Relaxed structures from a DFT study of benzene adsorbed on bare CoSi2(111), ending in a Si-Co-Si trilayer

They can include metastable forms and reference structures, such as a clean host or a free molecule. Learned potentials proposed many of the starting structures, and made any amorphous part.

A slab (C6Co27H6Si54), relaxed in r2SCAN+rVV10 with the first 27 atoms held:
93
Lattice="11.2586 0 0 -5.6293 9.7502 0 0 0 29" pbc="T T F"
Si 0 0 5
Si 3.753 0 5
Si 7.506 0 5
Si -1.876 3.25 5
Si 1.876 3.25 5
Si 5.629 3.25 5
Si -3.753 6.5 5
Si 0 6.5 5
Si 3.753 6.5 5
Co 0 2.167 5.766
Co 3.753 2.167 5.766
Co 7.506 2.167 5.766
Co -1.876 5.417 5.766
Co 1.876 5.417 5.766
Co 5.629 5.417 5.766
Co -3.753 8.667 5.766
Co 0 8.667 5.766
Co 3.753 8.667 5.766
Si 1.876 1.083 6.532
Si 5.629 1.083 6.532
Si 9.382 1.083 6.532
Si 0 4.333 6.532
Si 3.753 4.333 6.532
Si 7.506 4.333 6.532
Si -1.876 7.583 6.532
Si 1.876 7.583 6.532
Si 5.629 7.583 6.532
Si 0.008 2.163 8.04
Si 3.758 2.152 8.039
Si 7.509 2.163 8.04
Si -1.871 5.416 8.04
Si 1.873 5.408 8.046
Si 5.642 5.409 8.047
Si -3.736 8.671 8.04
Si -0.006 8.671 8.039
Si 3.758 8.674 8.047
Co 1.885 1.081 8.846
Co 5.632 1.08 8.846
Co 9.388 1.086 8.846
Co 0.001 4.327 8.847
Co 3.758 4.319 8.838
Co 7.516 4.328 8.847
Co -1.871 7.583 8.846
Co 1.871 7.586 8.837
Co 5.645 7.586 8.838
Si 0.007 0.004 9.633
Si 7.51 0.003 9.634
Si 1.877 3.244 9.639
Si 5.639 3.244 9.637
Si -3.742 6.495 9.635
Si 0 6.495 9.636
Si 3.757 6.498 9.555
Si -1.871 3.248 9.65
Si -1.871 9.748 9.651
Si 1.89 1.079 11.141
Si 5.639 1.077 11.141
Si 9.393 1.086 11.14
Si 0.005 4.324 11.14
Si 3.764 4.309 11.138
Si 7.523 4.324 11.14
Si -1.865 7.58 11.141
Si 1.872 7.587 11.136
Si 5.657 7.588 11.138
Co 3.763 6.496 11.821
Co 1.885 3.245 11.938
Co 5.64 3.244 11.936
Co -3.741 6.495 11.932
Co 0.008 6.496 11.933
Co -5.619 9.748 11.93
Co -1.867 9.746 11.95
Co 1.886 9.747 11.931
Co -1.867 3.246 11.954
Si 1.892 5.42 12.546
Si 5.627 5.42 12.544
Si 3.76 8.653 12.543
Si 0.007 2.164 12.601
Si 3.76 2.166 12.606
Si 7.512 2.163 12.601
Si -1.869 5.415 12.6
Si -3.748 8.664 12.601
Si 0.009 8.663 12.602
H 3.336 4.166 15.728
H 5.675 4.977 15.727
C 3.541 5.231 15.722
C 4.856 5.688 15.71
H 1.463 5.788 15.738
C 2.488 6.142 15.718
C 5.119 7.055 15.694
H 6.143 7.409 15.68
C 2.75 7.509 15.702
C 4.066 7.965 15.689
H 1.931 8.219 15.694
H 4.271 9.03 15.69

A slab (C6Co27H6Si54), relaxed in rev-vdW-DF2 with the first 27 atoms held:
93
Lattice="11.3464 0 0 -5.6732 9.8263 0 0 0 29.2262" pbc="T T F"
Si 0 0 5.039
Si 3.782 0 5.039
Si 7.564 0 5.039
Si -1.891 3.275 5.039
Si 1.891 3.275 5.039
Si 5.673 3.275 5.039
Si -3.782 6.551 5.039
Si 0 6.551 5.039
Si 3.782 6.551 5.039
Co 0 2.184 5.811
Co 3.782 2.184 5.811
Co 7.565 2.184 5.811
Co -1.891 5.459 5.811
Co 1.891 5.459 5.811
Co 5.673 5.459 5.811
Co -3.782 8.735 5.811
Co 0 8.735 5.811
Co 3.782 8.735 5.811
Si 1.891 1.091 6.583
Si 5.673 1.091 6.583
Si 9.455 1.091 6.583
Si 0 4.367 6.583
Si 3.782 4.367 6.583
Si 7.564 4.367 6.583
Si -1.891 7.642 6.583
Si 1.891 7.642 6.583
Si 5.673 7.642 6.583
Si -0.031 2.201 8.11
Si 3.816 2.2 8.109
Si 7.565 2.197 8.08
Si -1.902 5.451 8.08
Si 1.893 5.47 8.097
Si 5.687 5.45 8.081
Si -3.78 8.696 8.109
Si 0.013 8.727 8.096
Si 3.773 8.727 8.097
Co 1.894 1.09 8.844
Co 5.708 1.084 8.934
Co 9.426 1.085 8.933
Co -0.009 4.395 8.933
Co 3.797 4.394 8.934
Co 7.567 4.365 8.912
Co -1.868 7.615 8.934
Co 5.657 7.616 8.934
Co 1.894 7.64 8.998
Si 0.006 0 9.641
Si 3.78 0.001 9.642
Si 1.893 3.269 9.641
Si 5.688 3.28 9.719
Si 9.445 3.28 9.718
Si 7.567 6.534 9.719
Si 7.567 0.008 9.768
Si -0.006 6.543 9.768
Si 3.795 6.543 9.766
Si 1.894 1.089 11.151
Si 5.719 1.139 11.229
Si 9.417 1.139 11.228
Si -0.061 4.375 11.228
Si 3.848 4.376 11.228
Si 7.568 4.364 11.213
Si -1.909 7.579 11.229
Si 5.698 7.58 11.229
Si 1.894 7.64 11.252
Co 0.004 0 11.921
Co 3.782 0 11.921
Co 1.892 3.27 11.921
Co -1.889 3.274 12.061
Co 5.675 3.273 12.062
Co -3.78 6.549 12.062
Co 0.03 6.565 12.323
Co 3.756 6.565 12.323
Co 1.894 9.792 12.323
Si 1.893 5.34 12.502
Si -0.099 8.79 12.502
Si 3.885 8.791 12.502
Si 0.041 2.159 12.661
Si 3.742 2.159 12.661
Si -3.782 8.78 12.661
Si 7.566 2.26 12.756
Si -1.957 5.419 12.756
Si 5.741 5.419 12.755
C 1.125 6.348 14.171
C 2.66 6.348 14.17
C 0.389 7.622 14.17
C 3.396 7.623 14.17
C 1.157 8.952 14.17
C 2.628 8.952 14.171
H 0.706 5.576 14.825
H 3.079 5.576 14.825
H -0.489 7.645 14.825
H 4.274 7.646 14.825
H 0.698 9.7 14.826
H 3.087 9.701 14.826

A slab (C6Co27H6Si54), relaxed in vdW-DF2 with the first 27 atoms held:
93
Lattice="11.6053 0 0 -5.8027 10.0505 0 0 0 29.8932" pbc="T T F"
Si 0 0 5.154
Si 3.869 0 5.154
Si 7.737 0 5.154
Si -1.934 3.35 5.154
Si 1.934 3.35 5.154
Si 5.802 3.35 5.154
Si -3.869 6.7 5.154
Si 0 6.7 5.154
Si 3.869 6.7 5.154
Co 0 2.234 5.944
Co 3.869 2.234 5.944
Co 7.737 2.234 5.944
Co -1.934 5.584 5.944
Co 1.934 5.584 5.944
Co 5.802 5.584 5.944
Co -3.869 8.934 5.944
Co 0 8.934 5.944
Co 3.869 8.934 5.944
Si 1.934 1.116 6.733
Si 5.802 1.116 6.733
Si 9.671 1.116 6.733
Si 0 4.466 6.733
Si 3.869 4.466 6.733
Si 7.737 4.466 6.733
Si -1.934 7.817 6.733
Si 1.934 7.817 6.733
Si 5.802 7.817 6.733
Si -0.024 2.247 8.291
Si 3.899 2.246 8.291
Si 7.74 2.244 8.259
Si -1.942 5.575 8.259
Si 1.938 5.59 8.275
Si 5.818 5.574 8.26
Si -3.865 8.9 8.29
Si 0.011 8.927 8.275
Si 3.864 8.927 8.275
Co 1.939 1.114 9.053
Co 5.834 1.109 9.142
Co 9.649 1.109 9.141
Co -0.005 4.489 9.141
Co 3.882 4.488 9.142
Co 7.742 4.464 9.116
Co -1.912 7.793 9.142
Co 5.791 7.793 9.142
Co 1.939 7.814 9.214
Si 0.014 0.003 9.883
Si 3.861 0.004 9.882
Si 1.938 3.336 9.883
Si 5.819 3.354 9.946
Si 9.664 3.354 9.945
Si 7.741 6.684 9.946
Si 7.741 0.015 9.995
Si -0.012 6.688 9.995
Si 3.889 6.688 9.992
Si 1.941 1.112 11.426
Si 5.859 1.163 11.494
Si 9.628 1.164 11.493
Si -0.063 4.479 11.493
Si 3.942 4.48 11.495
Si 7.744 4.462 11.474
Si -1.947 7.744 11.494
Si 5.827 7.746 11.495
Si 1.939 7.814 11.516
Co 1.938 3.352 12.216
Co -1.924 10.044 12.215
Co 5.802 10.046 12.216
Co -1.934 3.349 12.334
Co 5.812 3.349 12.335
Co -3.864 6.692 12.335
Co 0.03 6.711 12.605
Co 3.846 6.712 12.606
Co 1.939 10.018 12.606
Si 1.938 5.473 12.807
Si -0.088 8.984 12.807
Si 3.965 8.985 12.807
Si 0.044 2.207 12.981
Si 3.826 2.208 12.98
Si -3.868 8.982 12.98
Si 7.74 2.311 13.066
Si -2 5.541 13.066
Si 5.872 5.543 13.065
C 1.175 6.525 14.559
C 2.7 6.525 14.558
C 0.439 7.798 14.558
C 3.435 7.798 14.559
C 1.202 9.12 14.558
C 2.673 9.119 14.559
H 0.742 5.744 15.176
H 3.133 5.744 15.176
H -0.453 7.814 15.175
H 4.328 7.814 15.176
H 0.742 9.884 15.176
H 3.132 9.884 15.176
